Relaxed surfaces of ZrGe2 (Cmcm)

Miller indices refer to the conventional cell with roughly a = 3.8 Å, b = 15.1 Å, c = 3.8 Å. A slab's termination, or an adsorbate's site, needn't be the most stable one. Unless it was free, the lattice is the bulk crystal's, which may come from another functional.

A (021) slab (12 Ge and 6 Zr atoms), relaxed in r2SCAN:
18
Lattice="3.8149 0 0 1.9074 8.4994 0 0 0 24.2232" pbc="T T F"
Ge 3.815 6.02 7.548
Ge 3.815 2.105 7.794
Zr 1.907 7.851 8.647
Zr 1.907 4.242 8.854
Ge 1.907 1.39 9.397
Ge 3.815 6.277 9.987
Ge 3.815 3.895 10.837
Ge 3.815 0.473 11.284
Zr 1.907 6.195 11.989
Zr 1.907 2.445 12.234
Ge 3.815 8.167 12.939
Ge 3.815 4.745 13.386
Ge 3.815 2.363 14.236
Ge 1.907 7.25 14.826
Zr 1.907 4.398 15.369
Zr 1.907 0.789 15.576
Ge 3.815 6.535 16.429
Ge 3.815 2.619 16.675

A (021) slab with H added as an adsorbate (24 Ge, 1 H and 12 Zr atoms), relaxed in r2SCAN with the first 18 atoms held:
37
Lattice="7.6297 0 0 1.9074 8.4994 0 0 0 24.2232" pbc="T T F"
Ge 3.815 6.02 6.298
Ge 7.63 6.02 6.298
Ge 3.815 2.105 6.544
Ge 7.63 2.105 6.544
Zr 1.907 7.851 7.397
Zr 5.722 7.851 7.397
Zr 1.907 4.242 7.604
Zr 5.722 4.242 7.604
Ge 1.907 1.39 8.147
Ge 5.722 1.39 8.147
Ge 3.815 6.277 8.737
Ge 7.63 6.277 8.737
Ge 3.815 3.895 9.587
Ge 7.63 3.895 9.587
Ge 3.815 0.473 10.034
Ge 7.63 0.473 10.034
Zr 1.907 6.195 10.739
Zr 5.722 6.195 10.739
Zr 1.908 2.449 10.993
Zr 5.72 2.453 10.991
Ge 3.816 8.171 11.674
Ge 7.628 8.177 11.669
Ge 3.813 4.702 12.115
Ge 7.629 4.696 12.116
Ge 3.815 2.343 12.988
Ge 7.626 2.326 12.986
Ge 1.877 7.253 13.533
Ge 5.745 7.254 13.538
Zr 1.886 4.389 14.132
Zr 5.735 4.388 14.131
Zr 1.905 0.788 14.291
Zr 5.724 0.783 14.314
Ge 3.813 6.401 15.003
Ge 7.633 6.524 15.172
Ge 3.809 2.593 15.433
Ge 7.635 2.62 15.432
H 3.811 7.67 15.991

A (021) slab with H added as an adsorbate (24 Ge, 1 H and 12 Zr atoms), relaxed in r2SCAN with the first 18 atoms held:
37
Lattice="7.6297 0 0 1.9074 8.4994 0 0 0 24.2232" pbc="T T F"
Ge 3.815 6.02 6.298
Ge 7.63 6.02 6.298
Ge 3.815 2.105 6.544
Ge 7.63 2.105 6.544
Zr 1.907 7.851 7.397
Zr 5.722 7.851 7.397
Zr 1.907 4.242 7.604
Zr 5.722 4.242 7.604
Ge 1.907 1.39 8.147
Ge 5.722 1.39 8.147
Ge 3.815 6.277 8.737
Ge 7.63 6.277 8.737
Ge 3.815 3.895 9.587
Ge 7.63 3.895 9.587
Ge 3.815 0.473 10.034
Ge 7.63 0.473 10.034
Zr 1.907 6.195 10.739
Zr 5.722 6.195 10.739
Zr 1.908 2.458 10.992
Zr 5.719 2.457 10.99
Ge 3.817 8.172 11.69
Ge 7.625 8.169 11.693
Ge 3.813 4.736 12.115
Ge 7.628 4.736 12.148
Ge 3.814 2.35 12.993
Ge 7.629 2.373 13.026
Ge 1.905 7.248 13.553
Ge 5.721 7.25 13.599
Zr 1.955 4.418 14.126
Zr 5.666 4.42 14.124
Zr 1.895 0.793 14.299
Zr 5.737 0.789 14.291
Ge 3.801 6.557 15.179
Ge 7.653 6.555 15.189
Ge 3.815 2.605 15.438
Ge 7.626 2.905 15.519
H 7.618 1.189 15.562
